Relaxed structures from a DFT study of interstitial Rh in GaN (P63mc)

They can include metastable forms and reference structures, such as a clean host or a free molecule. Learned potentials proposed many of the starting structures, and made any amorphous part.

A periodic cell (Ga78N78Rh, charge -1), relaxed in HSE06:
157
Lattice="11.1438 -2.7574 5.1846 -1.592 -8.2721 10.3692 6.3679 -5.5148 -10.3692" pbc="T T T"
N 7.849 -6.495 -8.248
Ga 6.269 -7.409 -7.663
N 9.549 -7.351 -5.829
N 12.733 -7.356 -5.81
N 4.783 -4.6 -5.823
N 6.336 -7.375 -5.745
Ga 9.542 -9.186 -5.185
Ga 7.953 -6.439 -5.19
Ga 11.137 -6.433 -5.195
Ga 6.37 -9.217 -5.147
Ga 4.763 -6.422 -5.147
N 3.182 -3.704 -3.272
N 6.373 -9.206 -3.205
N 9.557 -9.18 -3.233
N 12.726 -9.186 -3.231
N 15.886 -9.199 -3.212
N 4.777 -6.433 -3.208
N 7.96 -6.437 -3.232
N 11.143 -6.432 -3.243
N 6.367 -3.675 -3.227
Ga 4.779 -10.124 -2.571
Ga 7.975 -10.12 -2.577
Ga 11.139 -10.108 -2.589
Ga 14.297 -10.115 -2.577
Ga 6.371 -7.36 -2.588
Ga 15.915 -7.356 -2.586
Ga 9.555 -7.348 -2.593
Ga 12.73 -7.348 -2.599
Ga 4.771 -4.585 -2.574
Ga 7.955 -4.599 -2.591
N 6.353 -12.364 -0.771
N 3.648 -2.115 -0.788
N 12.742 -7.338 -0.651
N 11.143 -4.592 -0.666
N 11.183 -10.072 -0.636
N 14.334 -10.101 -0.627
N 4.729 -10.043 -0.627
N 8.032 -10.018 -0.632
N 6.389 -7.37 -0.638
N 3.171 -7.336 -0.633
N 9.578 -7.319 -0.64
N 4.821 -4.672 -0.631
N 7.972 -4.602 -0.639
Ga 4.743 -11.891 0.001
Ga 11.222 -11.908 0.002
Ga 14.359 -11.939 0.014
Ga 6.378 -9.207 -0.014
Ga 12.755 -9.164 0.008
Ga 9.6 -9.143 0.007
Ga 4.798 -6.471 -0.002
Ga 7.968 -6.436 -0.005
Ga 11.16 -6.411 0
Ga 14.335 -6.43 -0.018
Ga 3.227 -3.733 -0.005
Ga 6.374 -3.678 -0.015
Ga 9.56 -3.68 -0.003
Ga 8.033 -11.823 0.053
Ga 1.186 -1.143 0.245
N 6.372 -9.198 1.947
N 1.591 -6.429 1.947
N 6.363 -3.676 1.948
N 9.58 -14.71 1.996
N 4.762 -11.952 1.958
N 7.97 -11.931 1.997
N 11.163 -11.939 1.96
N 14.337 -11.941 1.962
N 3.18 -9.187 1.953
N 9.562 -9.187 1.962
N 12.74 -9.183 1.961
N 4.782 -6.44 1.951
N 7.959 -6.439 1.953
N 11.14 -6.434 1.956
N 3.176 -3.685 1.953
N 9.541 -3.681 1.954
Ga 6.36 -12.868 2.583
Ga 9.565 -12.863 2.59
Ga 12.749 -12.864 2.597
Ga 4.778 -10.111 2.581
Ga 7.963 -10.095 2.609
Ga 11.152 -10.104 2.597
Ga 14.329 -10.105 2.603
Ga 6.368 -7.361 2.587
Ga 9.551 -7.352 2.592
Ga 3.187 -7.348 2.578
Ga 12.74 -7.339 2.59
Ga 1.587 -4.592 2.592
Ga 4.774 -4.598 2.583
Ga 7.949 -4.6 2.583
Ga 11.147 -4.589 2.594
Ga 3.182 -1.842 2.576
Ga 6.391 -1.847 2.61
N 6.36 -12.874 4.545
N 9.549 -12.866 4.547
N 1.603 -10.108 4.526
N 4.786 -10.119 4.527
N 6.358 -7.364 4.539
N 9.503 -7.405 4.544
N 3.197 -7.346 4.517
N 12.718 -7.35 4.55
N 10.904 -4.723 4.548
N 1.588 -4.582 4.537
N 4.752 -4.595 4.536
N 7.883 -4.612 4.539
N 14.31 -15.634 4.554
N 12.726 -12.866 4.55
N 7.946 -10.123 4.556
N 11.139 -10.113 4.55
Ga 12.727 -14.701 5.187
Ga 7.948 -11.96 5.177
Ga 11.137 -11.951 5.182
Ga 4.775 -11.947 5.189
Ga 14.302 -11.92 5.188
Ga 3.201 -9.183 5.151
Ga 6.36 -9.196 5.188
Ga 9.533 -9.224 5.188
Ga 12.729 -9.186 5.182
Ga 11.079 -6.526 5.199
Ga 1.614 -6.426 5.157
Ga 4.776 -6.432 5.176
Ga 7.937 -6.446 5.185
Ga 6.324 -3.678 5.189
Ga 9.426 -3.681 5.202
N 12.735 -14.706 7.138
N 7.953 -11.955 7.129
N 11.142 -11.949 7.132
N 3.234 -9.177 7.073
N 6.378 -9.189 7.136
N 9.549 -9.204 7.136
N 1.632 -6.404 7.08
N 4.799 -6.42 7.121
N 7.96 -6.434 7.138
N 11.12 -6.454 7.151
Ga 1.634 -10.117 7.721
Ga 0.019 -7.319 7.731
Ga 9.545 -12.869 7.761
Ga 12.736 -12.867 7.768
Ga 4.777 -10.103 7.786
Ga 7.957 -10.121 7.773
Ga 11.148 -10.111 7.767
Ga 3.197 -7.351 7.761
Ga 6.368 -7.355 7.779
Ga 9.534 -7.374 7.785
Rh 1.244 -8.49 9.574
N 4.912 -10.112 9.733
N 8.002 -10.121 9.718
N 11.165 -10.103 9.709
N 9.564 -7.354 9.731
N 3.329 -7.28 9.702
N 6.426 -7.342 9.733
Ga 11.143 -11.948 10.333
Ga 3.35 -9.205 10.421
Ga 6.445 -9.18 10.377
Ga 9.571 -9.196 10.355
N 11.112 -11.967 12.253
N 6.383 -9.187 12.335
N 9.532 -9.183 12.287
Ga 7.975 -10.115 12.962

A periodic cell (Ga78N78Rh, net moment 1 μB), relaxed in HSE06:
157
Lattice="11.1438 -2.7574 5.1846 -1.592 -8.2721 10.3692 6.3679 -5.5148 -10.3692" pbc="T T T"
N 7.866 -6.435 -8.28
Ga 6.291 -7.387 -7.691
N 6.346 -7.367 -5.769
N 12.732 -7.36 -5.799
N 9.542 -7.349 -5.839
N 4.79 -4.607 -5.833
Ga 6.367 -9.207 -5.162
Ga 9.54 -9.185 -5.191
Ga 4.766 -6.431 -5.159
Ga 7.954 -6.435 -5.185
Ga 11.131 -6.433 -5.195
N 3.185 -3.752 -3.31
N 6.37 -9.203 -3.216
N 9.552 -9.186 -3.236
N 12.724 -9.193 -3.232
N 15.89 -9.195 -3.223
N 4.778 -6.446 -3.219
N 7.96 -6.437 -3.231
N 11.137 -6.434 -3.245
N 6.365 -3.678 -3.222
Ga 4.776 -10.117 -2.587
Ga 7.968 -10.113 -2.592
Ga 11.137 -10.11 -2.592
Ga 14.302 -10.115 -2.581
Ga 6.372 -7.361 -2.592
Ga 9.552 -7.351 -2.594
Ga 12.723 -7.353 -2.608
Ga 15.912 -7.356 -2.591
Ga 4.777 -4.606 -2.58
Ga 7.96 -4.599 -2.592
N 3.645 -2.193 -0.869
N 6.31 -12.673 -0.66
N 12.73 -7.351 -0.662
N 11.143 -4.602 -0.662
N 4.753 -10.077 -0.636
N 7.985 -10.066 -0.637
N 11.164 -10.082 -0.639
N 14.328 -10.106 -0.632
N 6.391 -7.377 -0.641
N 3.176 -7.35 -0.637
N 9.567 -7.343 -0.641
N 4.834 -4.693 -0.634
N 7.982 -4.611 -0.64
Ga 14.331 -6.455 -0.053
Ga 4.717 -11.894 0.014
Ga 11.197 -11.906 0.009
Ga 14.345 -11.942 0.006
Ga 6.371 -9.195 -0.003
Ga 9.575 -9.168 0.003
Ga 12.745 -9.174 0.002
Ga 4.801 -6.486 0.002
Ga 7.97 -6.443 -0.004
Ga 11.153 -6.426 -0.005
Ga 3.238 -3.779 0.003
Ga 6.386 -3.706 -0.01
Ga 9.564 -3.683 -0.005
Ga 7.979 -11.843 0.072
Ga 1.184 -0.897 0.224
N 1.592 -6.425 1.944
N 3.179 -3.677 1.948
N 6.366 -3.679 1.949
N 9.593 -14.714 2.021
N 4.76 -11.941 1.961
N 7.96 -11.936 1.997
N 11.153 -11.944 1.961
N 14.331 -11.949 1.958
N 3.181 -9.186 1.951
N 6.371 -9.195 1.951
N 9.555 -9.19 1.958
N 12.735 -9.195 1.956
N 4.782 -6.44 1.954
N 7.961 -6.441 1.952
N 11.144 -6.434 1.954
N 9.545 -3.68 1.952
Ga 9.563 -12.858 2.606
Ga 12.743 -12.867 2.598
Ga 6.351 -12.838 2.629
Ga 4.775 -10.102 2.587
Ga 7.963 -10.09 2.615
Ga 11.147 -10.106 2.597
Ga 14.328 -10.111 2.596
Ga 6.37 -7.357 2.593
Ga 9.554 -7.351 2.592
Ga 12.738 -7.354 2.582
Ga 3.184 -7.344 2.578
Ga 1.586 -4.59 2.59
Ga 4.775 -4.598 2.587
Ga 7.954 -4.605 2.582
Ga 11.147 -4.591 2.582
Ga 6.405 -1.86 2.633
Ga 3.172 -1.834 2.567
N 12.726 -12.866 4.55
N 1.603 -10.114 4.53
N 4.791 -10.117 4.53
N 11.14 -10.109 4.548
N 6.365 -7.36 4.543
N 9.538 -7.365 4.546
N 3.192 -7.341 4.521
N 12.73 -7.349 4.541
N 1.587 -4.587 4.538
N 4.754 -4.594 4.537
N 7.895 -4.611 4.536
N 10.98 -4.63 4.546
N 14.302 -15.625 4.553
N 6.363 -12.86 4.57
N 9.548 -12.863 4.553
N 7.958 -10.108 4.558
Ga 3.206 -9.181 5.136
Ga 12.719 -14.697 5.193
Ga 4.769 -11.944 5.196
Ga 7.957 -11.945 5.192
Ga 11.138 -11.945 5.186
Ga 14.309 -11.934 5.185
Ga 6.366 -9.192 5.191
Ga 9.548 -9.196 5.188
Ga 12.731 -9.189 5.178
Ga 11.122 -6.46 5.193
Ga 1.605 -6.427 5.163
Ga 4.778 -6.431 5.174
Ga 7.948 -6.443 5.186
Ga 6.329 -3.684 5.191
Ga 9.431 -3.675 5.193
N 12.731 -14.706 7.141
N 7.957 -11.949 7.139
N 11.142 -11.947 7.135
N 3.235 -9.181 7.062
N 6.379 -9.191 7.14
N 9.554 -9.192 7.136
N 1.605 -6.414 7.105
N 4.792 -6.425 7.123
N 7.959 -6.434 7.14
N 11.132 -6.435 7.145
Ga 1.642 -10.184 7.611
Ga 0.011 -7.35 7.736
Ga 3.195 -7.348 7.745
Ga 9.547 -12.871 7.762
Ga 12.735 -12.865 7.767
Ga 4.781 -10.108 7.777
Ga 7.966 -10.114 7.775
Ga 11.148 -10.106 7.765
Ga 6.368 -7.355 7.777
Ga 9.543 -7.362 7.78
Rh 1.44 -8.642 9.515
N 4.917 -10.133 9.732
N 8.008 -10.12 9.724
N 11.163 -10.105 9.711
N 9.558 -7.353 9.731
N 3.265 -7.267 9.715
N 6.395 -7.348 9.734
Ga 11.14 -11.95 10.323
Ga 6.455 -9.185 10.379
Ga 9.577 -9.193 10.361
Ga 3.437 -9.228 10.489
N 11.123 -11.971 12.255
N 6.382 -9.191 12.334
N 9.548 -9.19 12.308
Ga 7.972 -10.116 12.963

A periodic cell (Ga78N78Rh, charge +2, net moment 1 μB), relaxed in HSE06:
157
Lattice="11.1438 -2.7574 5.1846 -1.592 -8.2721 10.3692 6.3679 -5.5148 -10.3692" pbc="T T T"
N 7.962 -6.431 -8.426
Ga 6.36 -7.357 -7.785
N 12.73 -7.365 -5.818
N 6.364 -7.347 -5.836
N 9.548 -7.347 -5.816
N 4.777 -4.597 -5.825
Ga 6.387 -9.182 -5.2
Ga 9.56 -9.187 -5.185
Ga 4.776 -6.43 -5.188
Ga 7.949 -6.423 -5.205
Ga 11.149 -6.443 -5.183
N 7.942 -6.411 -3.255
N 6.359 -9.175 -3.246
N 9.552 -9.175 -3.21
N 12.725 -9.203 -3.208
N 15.916 -9.193 -3.234
N 4.775 -6.426 -3.236
N 11.16 -6.426 -3.24
N 3.186 -3.67 -3.231
N 6.362 -3.665 -3.236
Ga 9.546 -7.297 -2.665
Ga 4.789 -10.115 -2.597
Ga 7.938 -10.093 -2.646
Ga 11.134 -10.118 -2.592
Ga 14.33 -10.117 -2.593
Ga 12.737 -7.358 -2.587
Ga 15.914 -7.36 -2.589
Ga 6.363 -7.339 -2.603
Ga 4.776 -4.589 -2.595
Ga 7.951 -4.577 -2.6
N 6.22 -12.943 -0.706
N 7.888 -10.067 -0.682
N 9.539 -7.188 -0.705
N 11.16 -4.581 -0.651
N 4.759 -10.113 -0.641
N 11.107 -10.135 -0.58
N 14.319 -10.119 -0.635
N 3.184 -7.353 -0.633
N 12.731 -7.365 -0.633
N 6.357 -7.331 -0.644
N 4.771 -4.582 -0.64
N 7.945 -4.554 -0.647
N 3.183 -1.822 -0.635
Ga 7.693 -12.013 -0.162
Ga 9.478 -8.931 -0.163
Ga 11.425 -12.107 -0.058
Ga 4.692 -11.945 -0.003
Ga 14.415 -11.948 0.004
Ga 3.176 -9.184 0.013
Ga 6.31 -9.154 0.009
Ga 12.745 -9.188 0.029
Ga 4.763 -6.415 0.004
Ga 7.911 -6.364 -0.004
Ga 11.18 -6.391 -0.005
Ga 14.333 -6.435 0.001
Ga 3.184 -3.671 0.004
Ga 6.352 -3.657 0.001
Ga 9.564 -3.687 -0.006
Ga 1.558 -0.975 -0.004
Rh 9.565 -11.038 0.75
N 4.774 -11.945 1.943
N 7.988 -11.926 1.929
N 9.547 -9.236 1.93
N 11.145 -6.454 1.941
N 7.957 -6.444 1.944
N 9.553 -3.694 1.947
N 9.555 -14.727 1.971
N 11.224 -11.995 1.988
N 14.348 -11.951 1.951
N 3.177 -9.187 1.961
N 6.339 -9.177 1.957
N 12.758 -9.187 1.968
N 1.598 -6.431 1.965
N 4.77 -6.427 1.958
N 3.185 -3.674 1.957
N 6.367 -3.685 1.953
Ga 6.343 -12.879 2.581
Ga 12.81 -12.915 2.628
Ga 4.752 -10.108 2.601
Ga 14.351 -10.114 2.602
Ga 3.184 -7.351 2.604
Ga 6.352 -7.337 2.6
Ga 9.553 -7.337 2.581
Ga 12.749 -7.345 2.599
Ga 1.598 -4.595 2.597
Ga 4.773 -4.593 2.599
Ga 7.958 -4.597 2.592
Ga 11.138 -4.611 2.587
Ga 6.38 -1.86 2.602
Ga 3.176 -1.849 2.601
Ga 9.584 -12.94 2.653
Ga 7.884 -10.069 2.656
Ga 11.227 -10.102 2.658
N 14.291 -15.642 4.539
N 6.372 -12.855 4.521
N 4.769 -10.109 4.549
N 9.552 -7.376 4.521
N 12.74 -7.352 4.548
N 7.952 -4.603 4.543
N 11.121 -4.625 4.538
N 9.559 -12.868 4.566
N 12.744 -12.881 4.563
N 1.6 -10.115 4.551
N 7.954 -10.111 4.568
N 11.154 -10.113 4.572
N 3.19 -7.352 4.561
N 6.367 -7.356 4.553
N 1.608 -4.593 4.556
N 4.776 -4.598 4.558
Ga 12.718 -14.72 5.199
Ga 7.958 -11.954 5.189
Ga 11.158 -11.955 5.201
Ga 4.772 -11.945 5.182
Ga 3.182 -9.188 5.196
Ga 6.353 -9.194 5.19
Ga 9.554 -9.198 5.193
Ga 12.75 -9.183 5.205
Ga 11.14 -6.455 5.181
Ga 1.599 -6.432 5.181
Ga 4.778 -6.434 5.189
Ga 7.967 -6.439 5.168
Ga 6.366 -3.687 5.195
Ga 9.54 -3.691 5.182
N 12.734 -14.712 7.148
N 7.962 -11.955 7.132
N 11.151 -11.947 7.144
N 6.371 -9.209 7.132
N 9.558 -9.195 7.138
N 7.984 -6.433 7.117
N 11.153 -6.436 7.131
N 3.182 -9.171 7.163
N 1.58 -6.436 7.158
N 4.791 -6.44 7.164
Ga -0.043 -7.381 7.702
Ga 6.415 -7.375 7.715
Ga 9.559 -12.861 7.769
Ga 12.736 -12.871 7.783
Ga 1.592 -10.108 7.777
Ga 4.773 -10.105 7.78
Ga 7.969 -10.121 7.766
Ga 11.152 -10.11 7.78
Ga 9.569 -7.356 7.766
Ga 3.187 -7.335 7.777
N 4.769 -10.083 9.737
N 7.988 -10.137 9.716
N 11.158 -10.109 9.735
N 6.532 -7.443 9.669
N 9.595 -7.359 9.715
N 3.186 -7.302 9.79
Ga 9.561 -9.193 10.349
Ga 11.156 -11.949 10.355
Ga 6.41 -9.262 10.37
Ga 3.176 -9.192 10.4
N 11.138 -11.973 12.307
N 6.376 -9.213 12.318
N 9.534 -9.189 12.302
Ga 7.962 -10.134 12.957

A periodic cell (Ga78N78Rh, charge +3), relaxed in HSE06:
157
Lattice="11.1438 -2.7574 5.1846 -1.592 -8.2721 10.3692 6.3679 -5.5148 -10.3692" pbc="T T T"
N 7.961 -6.434 -8.425
Ga 6.355 -7.363 -7.778
N 6.366 -7.355 -5.825
N 12.726 -7.363 -5.82
N 9.547 -7.348 -5.812
N 4.778 -4.599 -5.827
Ga 6.398 -9.188 -5.177
Ga 9.559 -9.187 -5.18
Ga 4.781 -6.43 -5.185
Ga 7.948 -6.425 -5.201
Ga 11.147 -6.444 -5.18
N 7.942 -6.41 -3.253
N 6.381 -9.194 -3.204
N 9.552 -9.173 -3.196
N 12.727 -9.2 -3.205
N 15.918 -9.191 -3.234
N 4.782 -6.434 -3.232
N 11.163 -6.422 -3.241
N 3.19 -3.671 -3.231
N 6.362 -3.667 -3.238
Ga 9.548 -7.288 -2.67
Ga 4.783 -10.116 -2.591
Ga 7.969 -10.114 -2.608
Ga 11.138 -10.113 -2.609
Ga 14.333 -10.115 -2.595
Ga 12.74 -7.352 -2.591
Ga 15.908 -7.359 -2.592
Ga 6.371 -7.344 -2.593
Ga 4.78 -4.593 -2.593
Ga 7.951 -4.576 -2.599
N 6.194 -12.967 -0.712
N 9.548 -7.156 -0.71
N 11.163 -4.567 -0.653
N 4.784 -10.115 -0.636
N 8.005 -10.138 -0.572
N 11.095 -10.136 -0.573
N 14.318 -10.117 -0.636
N 3.19 -7.353 -0.633
N 6.378 -7.359 -0.634
N 12.731 -7.364 -0.635
N 4.776 -4.593 -0.639
N 7.944 -4.55 -0.646
N 3.182 -1.824 -0.633
Ga 7.679 -12.109 -0.134
Ga 11.422 -12.105 -0.134
Ga 9.551 -8.871 -0.133
Ga 4.683 -11.948 -0.004
Ga 14.42 -11.944 -0.001
Ga 3.18 -9.183 0.003
Ga 6.343 -9.176 0.037
Ga 12.762 -9.18 0.035
Ga 4.774 -6.428 0.008
Ga 7.911 -6.356 -0.001
Ga 11.195 -6.367 -0.007
Ga 14.338 -6.434 0.001
Ga 3.188 -3.68 0.006
Ga 6.351 -3.66 0.002
Ga 9.563 -3.682 -0.007
Ga 1.545 -1 -0.003
Rh 9.55 -11.029 0.709
N 4.775 -11.944 1.94
N 8.012 -11.918 1.897
N 11.09 -11.915 1.899
N 14.327 -11.944 1.948
N 9.552 -9.257 1.9
N 11.145 -6.451 1.939
N 7.957 -6.443 1.946
N 9.546 -3.683 1.947
N 9.547 -14.73 1.972
N 3.176 -9.189 1.95
N 6.343 -9.18 1.972
N 12.76 -9.18 1.97
N 1.6 -6.431 1.969
N 4.773 -6.43 1.961
N 3.185 -3.678 1.959
N 6.364 -3.683 1.954
Ga 6.318 -12.892 2.588
Ga 12.78 -12.894 2.592
Ga 4.746 -10.109 2.602
Ga 14.354 -10.106 2.606
Ga 3.185 -7.353 2.604
Ga 6.352 -7.335 2.608
Ga 9.552 -7.31 2.589
Ga 12.754 -7.335 2.604
Ga 1.598 -4.597 2.602
Ga 4.772 -4.596 2.603
Ga 7.955 -4.59 2.594
Ga 11.132 -4.603 2.586
Ga 3.17 -1.859 2.607
Ga 6.371 -1.862 2.604
Ga 9.552 -12.956 2.664
Ga 7.88 -10.066 2.664
Ga 11.225 -10.064 2.669
N 14.28 -15.635 4.534
N 6.375 -12.854 4.516
N 12.727 -12.863 4.524
N 1.601 -10.115 4.549
N 4.768 -10.11 4.548
N 9.551 -7.381 4.518
N 12.741 -7.352 4.549
N 7.95 -4.602 4.544
N 11.109 -4.634 4.536
N 9.557 -12.866 4.566
N 7.959 -10.114 4.566
N 11.155 -10.106 4.572
N 3.19 -7.353 4.565
N 6.369 -7.357 4.559
N 1.611 -4.594 4.563
N 4.776 -4.598 4.564
Ga 12.709 -14.709 5.186
Ga 7.956 -11.954 5.196
Ga 4.77 -11.945 5.182
Ga 11.152 -11.946 5.204
Ga 3.181 -9.19 5.194
Ga 6.352 -9.197 5.188
Ga 9.553 -9.196 5.203
Ga 12.757 -9.181 5.211
Ga 11.14 -6.46 5.185
Ga 1.599 -6.431 5.184
Ga 4.779 -6.435 5.188
Ga 7.969 -6.437 5.169
Ga 6.366 -3.685 5.194
Ga 9.535 -3.687 5.182
N 12.734 -14.704 7.136
N 7.961 -11.955 7.133
N 11.152 -11.943 7.141
N 6.371 -9.213 7.129
N 9.559 -9.192 7.143
N 7.992 -6.431 7.118
N 11.156 -6.437 7.133
N 3.181 -9.174 7.165
N 1.577 -6.44 7.171
N 4.792 -6.44 7.172
Ga -0.054 -7.385 7.696
Ga 6.426 -7.381 7.699
Ga 9.56 -12.856 7.768
Ga 12.736 -12.868 7.782
Ga 1.591 -10.11 7.777
Ga 4.773 -10.109 7.776
Ga 7.97 -10.121 7.768
Ga 11.154 -10.107 7.784
Ga 9.574 -7.355 7.775
Ga 3.184 -7.342 7.759
N 4.766 -10.082 9.733
N 7.986 -10.133 9.717
N 11.159 -10.104 9.739
N 6.541 -7.445 9.659
N 9.602 -7.353 9.728
N 3.182 -7.293 9.796
Ga 11.16 -11.943 10.354
Ga 6.406 -9.264 10.361
Ga 3.176 -9.21 10.406
Ga 9.559 -9.192 10.351
N 11.136 -11.975 12.306
N 6.351 -9.189 12.308
N 9.524 -9.185 12.304
Ga 7.948 -10.121 12.954

A periodic cell (Ga78N78Rh, charge +2, net moment 1 μB), relaxed in HSE06:
157
Lattice="11.1438 -2.7574 5.1846 -1.592 -8.2721 10.3692 6.3679 -5.5148 -10.3692" pbc="T T T"
N 7.94 -6.456 -8.416
Ga 6.35 -7.376 -7.775
N 6.369 -7.365 -5.822
N 12.727 -7.353 -5.833
N 9.547 -7.349 -5.814
N 4.775 -4.597 -5.823
Ga 6.395 -9.196 -5.173
Ga 9.558 -9.189 -5.184
Ga 4.793 -6.43 -5.183
Ga 7.947 -6.437 -5.186
Ga 11.146 -6.441 -5.187
N 6.382 -9.199 -3.205
N 9.556 -9.177 -3.209
N 12.758 -9.18 -3.247
N 15.921 -9.193 -3.238
N 4.787 -6.433 -3.229
N 7.944 -6.42 -3.239
N 11.159 -6.422 -3.245
N 3.191 -3.666 -3.229
N 6.359 -3.665 -3.225
Ga 9.552 -7.3 -2.661
Ga 4.781 -10.117 -2.588
Ga 7.973 -10.119 -2.59
Ga 11.174 -10.092 -2.647
Ga 14.338 -10.113 -2.604
Ga 6.371 -7.353 -2.587
Ga 15.896 -7.36 -2.591
Ga 12.743 -7.345 -2.601
Ga 4.777 -4.593 -2.588
Ga 7.949 -4.582 -2.595
N 6.201 -12.963 -0.7
N 11.217 -10.066 -0.682
N 9.559 -7.19 -0.702
N 11.16 -4.567 -0.653
N 4.783 -10.118 -0.633
N 7.994 -10.136 -0.579
N 14.35 -10.113 -0.645
N 3.191 -7.352 -0.636
N 6.376 -7.361 -0.631
N 12.75 -7.335 -0.644
N 4.776 -4.594 -0.635
N 7.947 -4.564 -0.643
N 3.181 -1.824 -0.63
Ga 11.411 -12.01 -0.161
Ga 9.626 -8.932 -0.162
Ga 7.676 -12.109 -0.059
Ga 4.685 -11.952 0.004
Ga 14.414 -11.941 -0.003
Ga 3.182 -9.185 0
Ga 6.359 -9.185 0.031
Ga 12.798 -9.157 0.006
Ga 4.777 -6.43 0.007
Ga 7.926 -6.381 -0.002
Ga 11.193 -6.372 -0.008
Ga 14.343 -6.419 0.002
Ga 3.188 -3.677 0.005
Ga 6.355 -3.662 0
Ga 1.544 -0.997 0.005
Rh 9.537 -11.039 0.75
N 4.747 -11.952 1.95
N 11.116 -11.924 1.93
N 14.331 -11.945 1.947
N 3.177 -9.187 1.95
N 9.557 -9.238 1.93
N 7.958 -6.446 1.944
N 11.145 -6.449 1.938
N 9.549 -3.682 1.944
N 9.54 -14.725 1.968
N 7.876 -11.997 1.985
N 6.343 -9.188 1.971
N 12.766 -9.176 1.954
N 1.6 -6.433 1.966
N 4.775 -6.432 1.96
N 3.184 -3.681 1.958
N 6.366 -3.68 1.952
Ga 6.285 -12.912 2.624
Ga 12.758 -12.881 2.584
Ga 4.746 -10.116 2.601
Ga 14.352 -10.106 2.6
Ga 3.186 -7.353 2.602
Ga 6.358 -7.344 2.602
Ga 9.551 -7.338 2.58
Ga 12.752 -7.336 2.597
Ga 1.596 -4.599 2.599
Ga 4.774 -4.596 2.598
Ga 7.959 -4.595 2.584
Ga 11.133 -4.605 2.585
Ga 3.165 -1.855 2.602
Ga 6.368 -1.851 2.592
Ga 9.52 -12.939 2.652
Ga 7.878 -10.105 2.653
Ga 11.224 -10.066 2.659
N 14.281 -15.636 4.532
N 12.73 -12.861 4.526
N 1.604 -10.102 4.547
N 9.55 -7.381 4.519
N 12.742 -7.353 4.546
N 7.957 -4.605 4.531
N 11.111 -4.635 4.534
N 6.349 -12.872 4.558
N 9.55 -12.865 4.565
N 4.767 -10.111 4.551
N 7.956 -10.12 4.566
N 11.158 -10.104 4.572
N 6.37 -7.358 4.553
N 3.19 -7.349 4.559
N 1.609 -4.596 4.558
N 4.779 -4.595 4.557
Ga 12.711 -14.703 5.18
Ga 7.944 -11.962 5.194
Ga 4.762 -11.945 5.196
Ga 11.149 -11.947 5.194
Ga 3.185 -9.182 5.197
Ga 6.355 -9.198 5.186
Ga 9.551 -9.2 5.194
Ga 12.756 -9.182 5.207
Ga 11.137 -6.462 5.18
Ga 1.599 -6.431 5.186
Ga 4.78 -6.434 5.183
Ga 7.97 -6.438 5.164
Ga 6.378 -3.676 5.169
Ga 9.538 -3.687 5.179
N 12.731 -14.696 7.131
N 7.957 -11.956 7.137
N 11.149 -11.943 7.138
N 6.37 -9.21 7.129
N 9.554 -9.197 7.14
N 7.988 -6.432 7.114
N 11.149 -6.448 7.131
N 3.182 -9.168 7.165
N 1.578 -6.44 7.163
N 4.792 -6.435 7.159
Ga -0.045 -7.379 7.713
Ga 6.418 -7.375 7.703
Ga 9.558 -12.857 7.766
Ga 12.736 -12.863 7.779
Ga 1.592 -10.104 7.781
Ga 4.771 -10.104 7.781
Ga 7.966 -10.122 7.768
Ga 11.152 -10.108 7.78
Ga 9.568 -7.361 7.773
Ga 3.183 -7.333 7.778
N 4.768 -10.086 9.736
N 7.977 -10.126 9.718
N 11.156 -10.103 9.736
N 6.518 -7.421 9.664
N 9.597 -7.358 9.726
N 3.18 -7.301 9.791
Ga 7.968 -11.951 10.36
Ga 11.159 -11.941 10.356
Ga 3.18 -9.192 10.399
Ga 6.395 -9.24 10.361
Ga 9.557 -9.194 10.353
N 11.137 -11.97 12.309
N 6.355 -9.187 12.307
N 9.529 -9.187 12.306
Ga 7.947 -10.118 12.952
